Relaxed structures from a DFT study of O at the coincidence interface of Mo(110) with O-terminated α-quartz SiO2(0001)

They can include metastable forms and reference structures, such as a clean host or a free molecule. Learned potentials proposed many of the starting structures, and made any amorphous part.

A slab (Mo100O73Si30, net moment 3.5 μB), relaxed in r2SCAN with the first 35 atoms held:
203
Lattice="-5.4572 7.7176 0 -11.8239 -5.1451 0 0 0 35.64" pbc="T T F"
Si -12.531 -2.792 15.338
Si -7.523 -2.19 15.453
Si -14.877 1.474 15.468
Si -10.098 1.715 15.466
Si -5.642 1.717 15.479
Si -8.305 5.784 15.452
O -11.284 -2.181 16.149
O -13.486 1.748 16.289
O -7.02 1.66 16.337
O -9.639 5.588 16.342
O -8.462 -3.113 16.423
O -1.855 1.932 16.425
O -6.837 -1.115 16.478
O -10.925 0.724 16.47
O -9.459 2.805 16.505
O -16.039 1.476 16.639
O -4.506 1.902 16.625
O -7.241 6.363 16.605
Mo -7.851 2.904 17.947
Mo -13.236 3.101 17.922
Mo -7.103 0.399 17.982
Mo -1.542 0.508 18.017
Mo -12.432 0.595 17.952
Mo -11.426 -2.147 18.101
Mo -5.852 -2.061 18.081
Mo -5.995 5.548 18.121
Mo -8.857 -2.112 18.238
Mo -9.684 0.322 18.194
Mo -16.141 3.01 18.227
Mo -5.123 3.145 18.238
Mo -2.332 3.076 18.17
Mo -10.656 3.222 18.189
Mo -8.697 5.745 18.187
Mo -15.092 0.411 18.263
Mo -4.177 0.569 18.258
O -3.888 0.283 6.489
O -6.858 4.26 6.543
O -13.826 -0.554 6.608
O -9.395 -0.782 6.69
O -11.229 -4.001 6.813
O -12.023 2.918 6.926
O -3.335 3.762 7.006
O -8.003 1.274 7.315
O -9.918 -3.286 7.417
O -9.959 5.657 7.542
O -5.912 -2.206 7.769
Si -3.976 -0.5 7.882
Si -8.972 0.088 7.99
O -8.26 2.531 7.99
Si -6.903 3.515 7.963
Si -13.982 -1.161 8.093
Si -11.826 3.931 8.134
Si -10.666 -4.451 8.261
O -5.564 2.691 8.345
O -15.46 1.845 8.548
O -2.564 -0.825 8.64
O -13.083 -2.359 8.65
O -10.206 0.739 8.814
O -4.872 0.25 9.014
O -13.185 4.333 8.971
O -8.113 -0.75 9.072
O -10.796 3.3 9.224
O -7.203 4.45 9.261
O -14.232 -0.261 9.404
O -11.471 -4.099 9.623
Si -5.306 1.69 9.577
Si -7.911 5.78 9.808
Si -7.826 -2.079 9.922
Si -15.124 0.99 9.876
Si -10.45 1.889 9.911
Si -12.438 -2.867 10.034
O -9.355 5.404 10.41
O -6.639 1.544 10.457
O -4.189 2.333 10.562
O -4.631 5.591 10.605
O -6.485 -1.937 10.798
O -11.575 -1.732 10.807
O -11.696 1.451 10.848
O -14.293 1.87 10.944
O -9.183 2.037 10.904
O -9.025 -2.299 10.972
O -1.72 1.793 11.103
O -7.071 6.388 11.053
Si -5.056 -2.097 11.48
Si -7.754 1.778 11.565
Si -3.103 2.328 11.738
Si -5.654 6.101 11.74
Si -10.323 -1.903 11.811
Si -12.938 1.744 11.807
O -4.792 -0.742 12.314
O -16.899 2.283 12.415
O -2.978 3.818 12.37
O -7.73 0.447 12.496
O -7.444 3.039 12.533
O -10.475 4.388 12.546
O -12.765 3.136 12.632
O -10.128 -0.535 12.664
O -10.542 -3.061 12.903
O -13.062 0.55 12.896
O -3.478 1.389 12.995
O -5.822 5.044 12.951
Si -13.953 -0.615 13.542
Si -8.8 -0.183 13.512
Si -4.158 0.045 13.539
Si -11.521 3.65 13.52
Si -10.945 -4.452 13.559
Si -6.674 3.886 13.647
O -8.306 -1.534 14.227
O -13.036 -1.718 14.263
O -3.034 -0.809 14.324
O -10.913 2.356 14.258
O -15.162 2.643 14.402
O -5.639 2.99 14.503
O -12.146 -4.182 14.612
O -5.335 0.403 14.608
O -14.885 0.048 14.709
O -8.981 0.843 14.735
O -7.734 4.464 14.744
O -11.862 4.626 14.754
Mo -11.513 1.796 20.227
Mo -8.726 1.767 20.247
Mo -12.399 -3.367 20.34
Mo -9.653 -3.389 20.311
Mo -13.249 -0.809 20.315
Mo -10.594 -0.78 20.33
Mo -7.818 -0.829 20.334
Mo -5.132 -0.785 20.292
Mo -14.176 1.762 20.283
Mo -6.051 1.796 20.291
Mo -3.267 1.773 20.311
Mo -9.642 4.336 20.305
Mo -12.405 4.382 20.34
Mo -6.947 4.358 20.296
Mo -4.184 4.354 20.347
Mo -5.143 6.935 20.297
Mo -2.357 -0.796 20.369
Mo -6.014 -2.094 22.537
Mo -15.109 0.494 22.541
Mo -12.371 0.491 22.548
Mo -9.666 0.5 22.522
Mo -6.936 0.487 22.537
Mo -1.474 0.492 22.55
Mo -13.285 3.061 22.536
Mo -10.551 3.057 22.527
Mo -7.843 3.055 22.543
Mo -5.117 3.055 22.549
Mo -8.753 5.639 22.546
Mo -11.47 -2.101 22.561
Mo -8.763 -2.066 22.551
Mo -4.209 0.489 22.556
Mo -16.016 3.056 22.553
Mo -2.377 3.069 22.555
Mo -6.019 5.625 22.559
Mo -12.379 -3.365 24.785
Mo -9.649 -3.374 24.78
Mo -13.29 -0.793 24.768
Mo -10.555 -0.794 24.797
Mo -7.836 -0.794 24.764
Mo -5.114 -0.792 24.768
Mo -2.38 -0.797 24.794
Mo -14.208 1.779 24.764
Mo -11.475 1.772 24.757
Mo -8.752 1.779 24.773
Mo -6.026 1.779 24.768
Mo -3.291 1.777 24.772
Mo -12.381 4.344 24.76
Mo -6.934 4.345 24.772
Mo -4.2 4.346 24.779
Mo -9.659 4.351 24.759
Mo -5.108 6.924 24.772
Mo -11.465 -2.077 27.034
Mo -8.735 -2.093 27.001
Mo -6.015 -2.086 27.001
Mo -15.104 0.488 26.978
Mo -12.388 0.483 26.973
Mo -9.671 0.485 27.034
Mo -6.951 0.509 27.017
Mo -4.21 0.496 26.991
Mo -1.466 0.504 27.032
Mo -2.366 3.045 27.023
Mo -16.034 3.067 27.034
Mo -13.276 3.051 27
Mo -10.549 3.06 27.016
Mo -7.851 3.063 27.033
Mo -5.11 3.067 26.993
Mo -6.014 5.625 27.018
Mo -8.735 5.653 26.99
Mo -9.577 -3.407 29.129
Mo -10.561 -0.764 29.056
Mo -7.778 -0.837 29.127
Mo -5.133 -0.823 29.108
Mo -2.421 -0.814 29.071
Mo -13.309 -0.719 29.084
Mo -14.132 1.758 29.111
Mo -5.928 1.772 29.117
Mo -3.398 1.787 29.117
Mo -6.934 4.345 29.084
Mo -4.166 4.387 29.126
Mo -5.091 6.842 29.098
Mo -11.488 1.796 29.193
Mo -12.486 4.417 29.186
Mo -9.643 4.379 29.192
O -10.958 3.366 30.296
